Relaxed structures: Fd-3m CoAl2O4(100) on P4mm BaTiO3(100)

1 cell of CoAl2O4(100) on 2 of BaTiO3(100), with [01-1] along [011]; the film is strained by +0.1% and −1.4% in the plane and +0.8% along its normal. The learned potential PET-MAD placed the film on the substrate, for up to three pairs of terminations. DFT then relaxed up to 6 Å on each side of the interface, with the rest of the substrate held and the rest of the film rigid, and the same atoms of each slab alone.

The strained slab of Fd-3m CoAl2O4(100) alone (18 Al, 9 Co and 36 O atoms), relaxed in r2SCAN+rVV10:
63
Lattice="3.9762 4.0379 0 -3.9762 4.0379 0 0 0 33.6" pbc="T T F"
O -1.859 5.605 7.321
O 1.211 6.609 7.83
Al -0.411 6.095 7.979
Co -2.846 4.533 8.453
O 1.781 3.897 9.46
Al 1.904 5.77 9.52
O -0.133 1.756 9.645
O -0.071 5.484 9.638
O -1.863 3.584 9.891
Al 0.024 3.632 9.86
Co -1.198 6.761 10.679
O 2.041 5.766 11.543
Al -0.075 1.565 11.688
O -0.114 3.457 11.669
Al -2.043 3.615 11.726
O -2.157 5.521 11.842
O 0.02 7.765 11.822
Co 0.973 4.671 12.735
O 0.032 1.485 13.62
O -2.174 3.72 13.62
Al -2.065 5.631 13.748
Al -0.077 7.649 13.747
O 2.021 3.505 13.873
O -0.185 5.739 13.873
Co -1.071 2.602 14.763
O -1.974 5.755 15.655
O -0.169 7.524 15.654
Al 1.911 3.611 15.78
Al -0.077 5.63 15.78
O 0.014 3.737 15.906
O 1.82 5.505 15.907
Co -3.061 4.621 16.797
O 1.803 3.72 17.687
O 0.032 5.523 17.687
Al -0.077 3.611 17.813
Al 1.911 5.631 17.814
O -0.185 1.701 17.94
O -1.956 3.505 17.939
Co -1.071 6.64 18.83
O -0.169 3.486 19.72
O 2.002 5.755 19.721
Al -0.077 1.592 19.846
Al -2.066 3.611 19.846
O -2.157 5.505 19.974
O 0.014 7.775 19.973
Co 0.868 4.667 20.846
O 0.022 1.49 21.752
O -2.167 3.721 21.768
O 1.945 3.454 21.915
Al -2.061 5.597 21.895
Al -0.101 7.655 21.86
O -0.197 5.759 22.037
Co -0.945 2.724 22.89
Al 1.809 3.623 23.727
O -0.282 7.624 23.695
O -1.995 5.789 23.944
O 1.91 5.479 23.958
O 0.046 3.884 24.118
Al -0.059 5.769 24.059
Co -3.284 4.561 25.125
Al -1.731 2.019 25.628
O 0.65 6.626 25.768
O -0.294 1.569 26.316

The interface (18 Al, 10 Ba, 9 Co, 66 O and 10 Ti atoms), relaxed in r2SCAN+rVV10:
113
Lattice="3.9762 4.0379 0 -3.9762 4.0379 0 0 0 51.84" pbc="T T F"
Ba 0.01 0.02 6.735
Ba 0.01 4.058 6.735
O -1.995 6.006 6.69
O 1.981 6.006 6.69
O -0.008 1.98 8.601
Ti -1.972 2.074 8.583
Ti 2.004 2.074 8.583
O -1.99 3.969 8.593
O 1.986 3.969 8.593
O -0.008 6.018 8.601
Ba 0.004 0.014 10.641
Ba 0.004 4.052 10.641
O -1.99 6.01 10.63
O 1.986 6.01 10.63
O 0 1.974 12.601
Ti -1.988 2.087 12.601
Ti 1.988 2.087 12.601
O -1.988 3.953 12.601
O 1.988 3.953 12.601
O 0 6.012 12.601
Ba 0 0.013 14.589
Ba 0 4.051 14.589
O -1.988 6.012 14.589
O 1.988 6.012 14.589
O 0 1.974 16.577
Ti -1.988 2.087 16.577
Ti 1.988 2.087 16.577
O -1.988 3.953 16.577
O 1.988 3.953 16.577
O 0 6.012 16.577
Ba 0 0.013 18.565
Ba 0 4.051 18.565
O -1.988 6.012 18.565
O 1.988 6.012 18.565
O 0.038 1.967 20.55
Ti -2.052 2.104 20.539
O 0.044 6.006 20.547
Ti 1.923 2.083 20.556
O -1.973 3.949 20.554
O 1.999 3.938 20.561
O -1.96 1.994 22.533
O -1.955 5.998 22.546
Ba 0.01 4.032 22.584
Ba 3.897 4.035 22.56
O 0.093 1.972 24.436
Ti -2.117 5.912 24.511
O 0.074 6.061 24.457
Ti 1.845 6.178 24.455
O -1.94 4.015 24.572
O 2.022 3.992 24.597
Al 2.178 4.032 26.346
O 2.173 5.78 26.367
O 2.044 2.275 26.522
Co -0.917 2.832 27.527
O 2.487 4.014 28.235
Al -1.634 6.092 28.308
O 0.189 6.314 28.444
O 0.408 1.936 28.61
O -1.78 4.208 28.556
Al -3.67 4.046 28.693
Co 1.356 5.168 29.4
O -1.748 6.027 30.345
Al 0.373 2.137 30.512
Al -1.602 4.157 30.52
O -3.51 4.26 30.483
O -1.522 2.246 30.625
O 0.283 4.035 30.614
Co -0.672 7.119 31.531
O 0.271 2.241 32.416
O -1.5 4.044 32.416
Al -1.609 2.132 32.542
Al 0.379 4.152 32.543
O 2.259 4.26 32.669
O 0.489 6.064 32.669
Co -2.604 5.161 33.559
O -1.701 2.007 34.45
O 0.47 4.276 34.45
Al 2.367 4.151 34.576
Al 0.379 6.17 34.576
O -3.688 4.026 34.703
O -1.518 6.295 34.702
Co -0.617 3.142 35.593
O 2.476 4.044 36.482
O 0.271 6.279 36.482
Al -3.597 4.152 36.61
Al -1.609 6.17 36.609
O 0.488 2.026 36.735
O -1.717 4.26 36.736
Co 1.373 5.161 37.625
O -3.506 4.276 38.517
O -1.701 6.045 38.516
Al 0.379 2.132 38.642
Al -1.609 4.151 38.642
O -1.518 2.257 38.768
O 0.288 4.026 38.769
Co -0.671 7.232 39.645
O 0.278 2.245 40.562
O -1.507 4.047 40.553
Al -1.618 2.128 40.662
Al 0.384 4.126 40.674
O 0.435 6.027 40.703
O 2.239 4.281 40.837
Co -2.499 5.276 41.703
O -1.794 2.097 42.516
Al 0.286 6.217 42.497
O 0.419 4.32 42.718
O -3.593 4.017 42.772
Al 2.344 4.254 42.906
O -1.47 6.423 42.873
Co -0.937 3.32 43.787
Al -3.48 4.404 44.529
O 2.838 4.818 44.613
O -1.997 3.979 45.149

The strained slab of Fd-3m CoAl2O4(100) alone (18 Al, 9 Co and 36 O atoms), relaxed in r2SCAN+rVV10:
63
Lattice="3.9762 4.0379 0 -3.9762 4.0379 0 0 0 33.6" pbc="T T F"
O -1.604 1.836 7.306
O 1.399 2.786 7.806
Al 1.889 4.418 7.954
Co -0.563 2.865 8.432
O 0.095 6.295 9.447
Al -1.758 6.134 9.495
O 2.472 4.098 9.624
O -1.771 4.183 9.619
Al -3.638 4.02 9.846
O 0.379 1.879 9.872
Co 1.233 5.261 10.66
O -1.737 5.984 11.524
Al 0.365 2.077 11.708
Al -1.59 4.116 11.675
O -3.472 4.174 11.654
O -1.529 2.213 11.826
O 0.276 4.001 11.804
Co -0.676 7.087 12.718
O 0.262 2.207 13.605
O -1.508 4.01 13.604
Al -1.617 2.098 13.731
Al 0.371 4.118 13.732
O 2.251 4.226 13.858
O 0.48 6.029 13.857
Co -2.612 5.127 14.748
O -1.709 1.973 15.638
O 0.462 4.242 15.639
Al 2.359 4.117 15.764
Al 0.37 6.136 15.764
O -3.697 3.992 15.891
O -1.526 6.261 15.89
Co -0.625 3.108 16.781
O 2.468 4.01 17.671
O 0.262 6.245 17.671
Al -3.606 4.118 17.798
Al -1.617 6.136 17.797
O 0.48 1.992 17.924
O -1.726 4.226 17.924
Co 1.364 5.127 18.814
O -3.514 4.242 19.705
O -1.709 6.011 19.704
Al 0.37 2.098 19.83
Al -1.617 4.117 19.831
O -1.526 2.224 19.957
O 0.279 3.992 19.958
Co -0.679 7.198 20.834
O -1.515 4.013 21.741
O 0.27 2.211 21.75
Al -1.626 2.094 21.851
Al 0.376 4.092 21.862
O 0.426 5.994 21.891
O 2.231 4.247 22.025
Co -2.507 5.242 22.891
O -1.803 2.063 23.704
Al 0.277 6.183 23.686
O 0.41 4.286 23.907
O -3.602 3.983 23.96
Al 2.335 4.22 24.094
O -1.478 6.389 24.061
Co -0.946 3.286 24.976
Al -3.489 4.37 25.717
O 2.83 4.784 25.801
O -2.005 3.945 26.338

The interface (18 Al, 10 Ba, 9 Co, 66 O and 10 Ti atoms), relaxed in r2SCAN+rVV10:
113
Lattice="3.9762 4.0379 0 -3.9762 4.0379 0 0 0 51.84" pbc="T T F"
O 0.096 1.929 6.569
O -1.941 3.887 6.591
O 2.035 3.887 6.591
O 0.096 5.967 6.569
Ti -2.064 2.096 6.701
Ti 1.912 2.096 6.701
Ba -0.019 4.047 8.502
Ba 3.957 4.047 8.502
O -1.966 6.004 8.581
O 2.011 6.004 8.581
O 0.048 1.962 10.569
Ti -2.057 2.101 10.586
Ti 1.919 2.101 10.586
O -1.969 3.935 10.571
O 2.007 3.935 10.571
O 0.048 6 10.569
Ba 0 0.013 12.554
Ba 0 4.051 12.554
O -1.988 6.012 12.554
O 1.988 6.012 12.554
O 0 1.974 14.543
Ti -1.988 2.087 14.543
Ti 1.988 2.087 14.543
O -1.988 3.953 14.543
O 1.988 3.953 14.543
O 0 6.012 14.543
Ba 0 0.013 16.531
Ba 0 4.051 16.531
O -1.988 6.012 16.531
O 1.988 6.012 16.531
O 0 1.974 18.519
Ti -1.988 2.087 18.519
Ti 1.988 2.087 18.519
O -1.988 3.953 18.519
O 1.988 3.953 18.519
O 0 6.012 18.519
Ba -0.003 0.01 20.499
Ba 0 4.045 20.498
O -1.985 5.997 20.46
O 1.992 6.022 20.528
Ti -2.003 2.068 22.448
O -0.021 1.963 22.539
O -1.994 3.929 22.516
O 1.999 3.977 22.488
O 0.041 6.003 22.525
Ti 1.981 2.078 22.567
O -1.962 6.028 24.362
Ba 0.012 4.014 24.455
Ba 3.957 4.047 24.484
O 1.984 5.986 24.615
O -1.95 3.776 26.402
Al 1.897 6.064 26.402
O 1.697 4.351 26.665
Co -1.433 4.856 27.741
O -1.89 2.077 28.392
Al 1.936 4.173 28.448
O -0.186 0.354 28.543
O 1.791 2.277 28.715
O -0.002 4.045 28.769
Al -0.108 2.125 28.861
Co -3.018 3.235 29.538
O 1.838 4.098 30.486
O 0.071 2.331 30.644
Al 1.978 2.228 30.672
Al -0.022 4.249 30.664
O -1.921 4.354 30.774
O -0.112 6.147 30.763
Co -1.072 1.149 31.686
O 2.081 2.116 32.566
O -0.125 4.351 32.566
Al -2.004 4.242 32.693
Al -0.016 6.262 32.694
O 0.093 0.098 32.819
O -2.112 2.332 32.819
Co 0.977 3.233 33.709
O -2.096 4.117 34.6
O 0.075 6.387 34.601
Al -0.017 0.204 34.726
Al -2.004 2.223 34.726
O -0.107 2.098 34.853
O 2.063 4.368 34.852
Co -1.012 5.252 35.743
O -0.125 0.313 36.633
O -1.895 2.116 36.633
Al -0.016 2.224 36.76
Al 1.972 4.242 36.759
O 1.864 2.332 36.886
O 0.093 4.136 36.886
Co -2.999 3.233 37.776
O 0.075 2.349 38.667
O 1.88 4.117 38.666
Al 1.972 2.223 38.792
Al -0.017 4.242 38.792
O -1.913 4.368 38.919
O -0.108 6.136 38.92
Co -1.066 1.267 39.795
O 2.074 2.12 40.703
O -0.117 4.355 40.712
Al -2.013 4.239 40.812
Al -0.011 6.236 40.824
O 0.04 0.062 40.853
O -2.132 2.353 40.987
Co 1.082 3.348 41.853
Al -0.11 0.251 42.648
O -2.19 4.207 42.666
O -0.012 2.089 42.922
O 0.023 6.43 42.868
O 2.111 4.495 43.023
Al -2.028 2.326 43.056
Co -1.333 5.43 43.938
Al 0.101 2.476 44.679
O -1.534 2.89 44.763
O 1.584 2.051 45.299
